Relaxed structures from a DFT study of these cases:
- (1,3-cyclohexadiene)(p-cymene)ruthenium adsorbed on amorphous HfO2 with 6.7 OH per nm²
- the reaction O-H* + Ru(cymene)(chd) → O-Ru(cymene)(chd·H)* (Ru(cymene)(chd) = (1,3-cyclohexadiene)(p-cymene)ruthenium) on amorphous HfO2 with 6.7 OH per nm²
- the reaction O-H* + Ru(cymene)(chd) → O-Ru(chd)(cymene·H)* (Ru(cymene)(chd) = (1,3-cyclohexadiene)(p-cymene)ruthenium) on amorphous HfO2 with 6.7 OH per nm²
- the reaction Ru(cymene)(chd) → Ru(cymene)* + chd (Ru(cymene)(chd) = (1,3-cyclohexadiene)(p-cymene)ruthenium) on amorphous HfO2 with 6.7 OH per nm²

They can include metastable forms and reference structures, such as a clean host or a free molecule. Learned potentials proposed many of the starting structures, and made any amorphous part.

A slab (H14Hf28O63), relaxed in r2SCAN+rVV10 with the first 49 atoms held:
105
Lattice="11.0452 0 0 -0.3012 10.8186 0 0 0 35" pbc="T T F"
H 3.936 6.808 6
O 4.147 7.473 6.655
H 0.503 1.544 7.021
H 2.618 3.776 7.005
O 1.034 0.885 7.479
O 1.971 3.436 7.627
H 6.892 8.544 7.691
O 1.544 9.102 7.869
O 9.528 8.735 8.066
Hf 3.057 7.979 8.209
H 4.377 10.627 8.22
O 2.018 6.307 8.3
O 4.565 9.685 8.311
O 6.901 8.257 8.61
Hf -0.088 9.996 8.559
O 10.165 4.413 8.75
Hf 2.333 1.742 8.914
O 4.261 1.958 8.916
Hf 1.026 4.792 8.981
H 6.879 6.044 8.958
O 9.872 0.572 9.287
O 6.962 5.309 9.578
O 7.571 2.533 9.751
Hf 8.725 8.243 9.782
O 1.72 0.124 9.932
Hf 5.617 9.168 10.042
O 1.548 3.061 10.13
Hf 8.717 4.309 10.109
O 3.958 7.954 10.117
Hf 5.618 2.347 10.356
O 9.403 6.454 10.389
O 10.53 9.066 10.431
O 5.564 0.263 10.567
Hf 8.797 1.012 10.78
O 7.66 9.826 10.836
O 0.983 5.385 10.872
O 5.046 4.194 10.951
O 6.887 7.56 10.973
O 9.74 2.813 11.216
Hf 6.206 5.764 11.69
O 1.466 8.172 11.661
Hf 0.733 10.249 11.7
Hf -0.152 6.857 11.828
Hf 0.517 3.438 11.92
O 7.726 4.499 11.956
O 4.279 2.079 12.061
O 6.846 1.814 12.203
Hf 3.387 7.977 12.179
O 5.192 9.052 12.168
O 9.957 0.164 12.262
O 0.98 1.478 12.338
O 4.173 6.113 12.327
Hf 5.156 0.3 12.634
O 10.298 5.037 12.595
O 2.796 10.177 12.55
Hf 7.384 8.696 12.744
Hf 4.026 4.005 12.765
O 9.407 8.091 12.791
O 2.089 3.871 13.16
O 6.734 6.885 13.467
O 6.691 10.459 13.487
Hf 7.482 3.126 13.61
O 5.774 4.242 13.607
O 0.45 9.904 13.728
O 0.391 6.871 13.918
Hf 10.79 1.063 13.99
O -0.071 3.154 14.23
O 3.018 8.108 14.241
O 8.861 1.724 14.261
O 4.433 0.15 14.531
Hf 10.225 5.152 14.581
O 8.281 4.697 14.805
Hf 10.157 8.594 14.752
O 7.942 8.764 14.834
Hf 2.249 10.085 14.758
H 5.798 4.866 14.921
O 3.202 5.199 15.014
Hf 7.914 0.128 15.14
O 1.574 1.225 15.069
O 6.564 1.865 15.092
Hf 1.863 3.328 15.162
O 3.904 2.859 15.301
Hf 7.418 6.694 15.376
Hf 1.929 6.801 15.375
O 9.63 10.519 15.393
O 9.459 6.838 15.619
O 0.747 5.048 15.82
O 5.88 5.309 15.84
O 0.994 8.619 15.86
Hf 4.93 1.325 16.086
O 3.116 10.678 16.708
O 6.248 10.701 16.711
Hf 4.189 4.673 16.8
O 6.636 7.647 16.953
H 6.154 9.773 16.998
O 2.352 3.587 17.247
O 2.958 6.453 17.17
H 6.041 7.145 17.531
H 2.512 10.734 17.454
O 5.047 2.805 17.61
H 1.68 4.162 17.632
H 3.169 6.921 17.982
H 5.43 2.811 18.488
O 4.925 5.537 18.48
H 5.693 5.218 18.956

A slab (C10H28Hf28O63Ru), relaxed in r2SCAN+rVV10 with the first 49 atoms held:
130
Lattice="11.0452 0 0 -0.3012 10.8186 0 0 0 35" pbc="T T F"
H 3.936 6.808 6
O 4.147 7.473 6.655
H 0.503 1.544 7.021
H 2.618 3.776 7.005
O 1.034 0.885 7.479
O 1.971 3.436 7.627
H 6.892 8.544 7.691
O 1.544 9.102 7.869
O 9.528 8.735 8.066
Hf 3.057 7.979 8.209
H 4.377 10.627 8.22
O 2.018 6.307 8.3
O 4.565 9.685 8.311
O 6.901 8.257 8.61
Hf -0.088 9.996 8.559
O 10.165 4.413 8.75
Hf 2.333 1.742 8.914
O 4.261 1.958 8.916
Hf 1.026 4.792 8.981
H 6.879 6.044 8.958
O 9.872 0.572 9.287
O 6.962 5.309 9.578
O 7.571 2.533 9.751
Hf 8.725 8.243 9.782
O 1.72 0.124 9.932
Hf 5.617 9.168 10.042
O 1.548 3.061 10.13
Hf 8.717 4.309 10.109
O 3.958 7.954 10.117
Hf 5.618 2.347 10.356
O 9.403 6.454 10.389
O 10.53 9.066 10.431
O 5.564 0.263 10.567
Hf 8.797 1.012 10.78
O 7.66 9.826 10.836
O 0.983 5.385 10.872
O 5.046 4.194 10.951
O 6.887 7.56 10.973
O 9.74 2.813 11.216
Hf 6.206 5.764 11.69
O 1.466 8.172 11.661
Hf 0.733 10.249 11.7
Hf -0.152 6.857 11.828
Hf 0.517 3.438 11.92
O 7.726 4.499 11.956
O 4.279 2.079 12.061
O 6.846 1.814 12.203
Hf 3.387 7.977 12.179
O 5.192 9.052 12.168
O 9.947 0.171 12.267
O 0.974 1.477 12.333
O 4.182 6.113 12.334
O 2.799 10.187 12.537
Hf 5.185 0.317 12.626
O 10.308 5.035 12.601
Hf 7.368 8.694 12.735
Hf 4.031 4.015 12.773
O 9.386 8.092 12.754
O 2.102 3.838 13.146
O 6.728 6.873 13.47
O 6.712 10.465 13.466
Hf 7.493 3.129 13.612
O 5.773 4.223 13.646
O 0.441 9.906 13.7
O 0.359 6.893 13.943
Hf 10.804 1.069 13.993
O 8.876 1.741 14.263
O -0.051 3.166 14.252
O 2.981 8.111 14.251
O 4.47 0.121 14.515
Hf 10.26 5.172 14.59
Hf 10.12 8.585 14.692
Hf 2.277 10.105 14.677
O 8.307 4.704 14.79
O 7.945 8.758 14.811
O 1.595 1.215 15.049
H 5.854 4.803 15.007
O 3.19 5.105 15.046
Hf 7.93 0.128 15.122
O 6.579 1.838 15.095
Hf 1.882 3.34 15.172
O 3.918 2.79 15.377
Hf 7.42 6.669 15.366
O 9.634 10.518 15.387
Hf 1.965 6.792 15.536
O 9.445 6.847 15.631
O 0.949 8.722 15.783
O 0.764 5.057 15.865
O 5.956 5.239 15.928
Hf 4.963 1.255 16.103
O 3.109 10.605 16.697
O 6.29 10.642 16.701
Hf 4.242 4.543 16.828
O 6.662 7.683 16.932
O 3.495 6.546 16.994
H 6.222 9.697 16.955
O 2.376 3.497 17.259
H 2.448 10.788 17.379
H 5.997 7.243 17.475
O 5.188 2.687 17.635
H 1.721 3.996 17.759
H 10.167 5.891 17.828
H 9.419 8.381 17.849
Ru 1.22 8.458 17.766
H 3.388 6.829 17.911
H 5.901 2.792 18.267
H 10.119 10.727 18.353
C 10.303 8.551 18.46
O 4.568 5.139 18.735
C 10.689 9.902 18.767
C 10.318 6.038 18.902
H 1.163 1.437 19.088
H 10.859 3.949 19.086
H 1.203 5.067 19.079
C -0.105 7.406 19.06
H 8.261 6.723 19.161
H 4.778 4.517 19.433
C 0.174 4.925 19.42
H 8.497 5 19.46
C 0.805 10.14 19.487
H 2.702 0.761 19.631
C 8.947 5.988 19.585
C 1.617 0.703 19.757
C 1.091 7.658 19.785
C 1.585 8.99 19.853
H 1.672 6.857 20.22
H 2.561 9.151 20.301
H 0.2 4.91 20.513
H 9.04 6.184 20.657
H 1.405 1.008 20.787

A slab (C10H28Hf28O63Ru), relaxed in r2SCAN+rVV10 with the first 49 atoms held:
130
Lattice="11.0452 0 0 -0.3012 10.8186 0 0 0 35" pbc="T T F"
H 3.936 6.808 6
O 4.146 7.474 6.655
H 0.503 1.544 7.021
H 2.618 3.776 7.005
O 1.034 0.885 7.479
O 1.971 3.436 7.627
H 6.892 8.544 7.691
O 1.544 9.102 7.87
O 9.528 8.735 8.066
Hf 3.057 7.979 8.209
H 4.377 10.627 8.22
O 2.018 6.307 8.3
O 4.565 9.685 8.312
O 6.901 8.256 8.61
Hf -0.088 9.996 8.558
O 10.165 4.413 8.75
Hf 2.333 1.742 8.914
O 4.261 1.958 8.916
Hf 1.026 4.792 8.981
H 6.879 6.044 8.958
O 9.872 0.572 9.287
O 6.962 5.309 9.578
O 7.57 2.533 9.751
Hf 8.725 8.243 9.782
O 1.72 0.124 9.932
Hf 5.617 9.168 10.042
O 1.548 3.061 10.13
Hf 8.717 4.309 10.109
O 3.958 7.954 10.117
Hf 5.618 2.347 10.356
O 9.403 6.454 10.39
O 10.53 9.066 10.431
O 5.564 0.263 10.567
Hf 8.797 1.012 10.78
O 7.66 9.826 10.836
O 0.983 5.385 10.872
O 5.046 4.194 10.951
O 6.887 7.56 10.973
O 9.74 2.813 11.216
Hf 6.206 5.764 11.69
O 1.466 8.172 11.661
Hf 0.732 10.249 11.7
Hf -0.152 6.857 11.828
Hf 0.517 3.438 11.92
O 7.726 4.499 11.956
O 4.279 2.08 12.061
O 6.846 1.814 12.203
Hf 3.387 7.977 12.179
O 5.192 9.052 12.168
O 9.953 0.162 12.265
O 0.978 1.469 12.333
O 4.176 6.109 12.335
O 2.808 10.185 12.531
Hf 5.147 0.301 12.629
O 10.295 5.035 12.579
Hf 4.012 4.014 12.74
Hf 7.375 8.701 12.742
O 9.393 8.097 12.78
O 2.096 3.821 13.177
O 6.726 6.876 13.466
O 6.681 10.456 13.496
Hf 7.471 3.106 13.624
O 5.74 4.19 13.633
O 0.456 9.894 13.727
O 0.366 6.884 13.916
Hf 10.803 1.063 13.995
O -0.075 3.147 14.212
O 3.011 8.138 14.224
O 8.861 1.718 14.26
O 4.416 0.242 14.514
Hf 10.22 5.147 14.559
Hf 10.15 8.587 14.736
Hf 2.276 10.083 14.737
O 8.27 4.698 14.789
O 7.932 8.752 14.837
H 5.792 4.838 14.921
O 3.198 5.097 15.05
Hf 7.923 0.122 15.143
O 1.575 1.224 15.082
O 6.581 1.844 15.142
Hf 1.872 3.329 15.204
Hf 1.943 6.738 15.393
Hf 7.416 6.675 15.361
O 9.631 10.509 15.395
O 3.882 2.809 15.523
O 9.447 6.833 15.597
O 0.732 5.008 15.786
O 5.896 5.287 15.84
O 1.007 8.68 15.869
Hf 4.962 1.257 16.158
O 3.204 10.556 16.687
O 6.295 10.652 16.745
Hf 4.252 4.6 16.835
H 4.261 7.461 16.773
O 3.491 6.882 16.877
O 6.583 7.623 16.954
H 6.215 9.721 17.028
O 2.339 3.767 17.335
H 2.763 10.222 17.485
H 6.17 7.056 17.624
O 5.158 2.768 17.671
H 1.676 4.392 17.655
H 10.092 5.352 17.712
Ru 1.699 7.812 17.773
H 9.2 7.726 17.935
H 8.373 5.466 18.148
H 5.838 2.842 18.342
O 4.942 5.433 18.546
C 9.394 5.672 18.487
H 10.625 9.639 18.559
C 9.558 7.155 18.797
C -0.054 7.563 19.043
C 0.311 8.943 18.961
H 5.362 4.95 19.261
H 9.561 5.063 19.381
C 0.968 6.653 19.446
C 1.56 9.457 19.438
H 0.767 5.591 19.527
H 1.743 10.527 19.462
H 4.696 8.332 19.598
C 2.269 7.143 19.737
H 7.644 7.288 19.809
C 2.574 8.545 19.761
H 4.15 10.01 19.782
H 3.078 6.439 19.899
C 8.689 7.545 19.999
C 3.969 8.98 20.092
H 8.745 8.617 20.199
H 9.018 7.017 20.898
H 4.153 8.911 21.169

A slab (C16H36Hf28O63Ru), relaxed in r2SCAN+rVV10 with the first 49 atoms held:
144
Lattice="11.0452 0 0 -0.3012 10.8186 0 0 0 35" pbc="T T F"
H 3.936 6.808 6
O 4.147 7.473 6.655
H 0.503 1.544 7.021
H 2.618 3.776 7.005
O 1.034 0.885 7.479
O 1.971 3.436 7.627
H 6.892 8.544 7.691
O 1.544 9.102 7.869
O 9.528 8.735 8.066
Hf 3.057 7.979 8.209
H 4.377 10.627 8.22
O 2.018 6.307 8.3
O 4.565 9.685 8.311
O 6.901 8.257 8.61
Hf -0.088 9.996 8.559
O 10.165 4.413 8.75
Hf 2.333 1.742 8.914
O 4.261 1.958 8.916
Hf 1.026 4.792 8.981
H 6.879 6.044 8.958
O 9.872 0.572 9.287
O 6.962 5.309 9.578
O 7.571 2.533 9.751
Hf 8.725 8.243 9.782
O 1.72 0.124 9.932
Hf 5.617 9.168 10.042
O 1.548 3.061 10.13
Hf 8.717 4.309 10.109
O 3.958 7.954 10.117
Hf 5.618 2.347 10.356
O 9.403 6.454 10.389
O 10.53 9.066 10.431
O 5.564 0.263 10.567
Hf 8.797 1.012 10.78
O 7.66 9.826 10.836
O 0.983 5.385 10.872
O 5.046 4.194 10.951
O 6.887 7.56 10.973
O 9.74 2.813 11.216
Hf 6.206 5.764 11.69
O 1.466 8.172 11.661
Hf 0.733 10.249 11.7
Hf -0.152 6.857 11.828
Hf 0.517 3.438 11.92
O 7.726 4.499 11.956
O 4.279 2.079 12.061
O 6.846 1.814 12.203
Hf 3.387 7.977 12.179
O 5.192 9.052 12.168
O 9.965 0.166 12.258
O 0.986 1.482 12.345
O 4.174 6.113 12.328
O 2.797 10.177 12.544
Hf 5.154 0.3 12.634
O 10.3 5.039 12.599
Hf 7.38 8.694 12.747
Hf 4.028 4.002 12.77
O 9.405 8.091 12.789
O 2.087 3.885 13.159
O 6.736 6.883 13.469
O 6.69 10.456 13.492
Hf 7.484 3.126 13.606
O 5.777 4.243 13.605
O 0.454 9.906 13.729
O 0.391 6.875 13.918
Hf 10.791 1.064 13.991
O -0.072 3.155 14.233
O 3.019 8.117 14.242
O 8.859 1.721 14.255
O 4.423 0.16 14.525
Hf 10.228 5.15 14.585
Hf 10.16 8.586 14.743
O 8.285 4.698 14.796
O 7.943 8.759 14.84
Hf 2.251 10.086 14.761
H 5.806 4.865 14.912
O 3.216 5.213 15.013
Hf 7.913 0.126 15.144
O 1.561 1.227 15.089
O 6.563 1.862 15.09
Hf 1.867 3.332 15.153
O 3.893 2.854 15.269
Hf 7.428 6.689 15.382
Hf 1.937 6.805 15.376
O 9.63 10.512 15.383
O 9.468 6.836 15.626
O 0.763 5.056 15.813
O 5.893 5.307 15.832
O 0.991 8.625 15.863
Hf 4.925 1.337 16.081
H 8.627 2.288 16.747
O 3.119 10.681 16.711
O 6.224 10.678 16.689
Hf 4.208 4.695 16.802
O 6.656 7.626 16.972
H 6.123 9.748 16.972
O 2.376 3.612 17.234
O 2.968 6.476 17.169
H -0.069 10.645 17.349
H 10.338 3.942 17.518
H 2.544 10.686 17.483
O 5.067 2.835 17.589
H 1.69 4.175 17.613
H 6.084 7.113 17.565
H 8.898 9.282 17.732
C 8.663 2.626 17.779
H 3.17 6.944 17.983
H 1.583 1.765 18.127
H 5.805 2.879 18.21
C 9.584 3.624 18.238
C 0.175 0.141 18.384
O 4.941 5.568 18.476
H 7.201 1.22 18.637
H 8.481 5.447 18.573
C 0.945 1.238 18.827
C 7.842 2.079 18.814
C 9.157 9.183 18.787
H 9.698 8.238 18.897
H 5.631 5.174 19.015
C 9.083 4.728 19.15
Ru 9.88 1.728 19.265
C 9.994 10.331 19.255
H 8.227 9.103 19.351
H 9.935 5.295 19.538
H 1.79 3.563 19.761
H 3.582 1.878 19.863
C 8.112 2.629 20.113
C 0.882 1.713 20.176
C 8.264 4.126 20.298
H 7.275 4.608 20.375
C 1.779 2.855 20.595
C 9.908 10.815 20.588
C 3.214 2.349 20.777
C -0.012 1.061 21.049
H 7.656 2.11 20.955
H 3.884 3.178 21.017
H 8.751 4.314 21.259
H 9.179 10.379 21.261
H 3.265 1.619 21.589
H 0.253 3.91 21.719
C 1.293 3.595 21.834
H 1.906 4.481 22.004
H 10.909 1.418 22.063
H 1.367 2.971 22.728
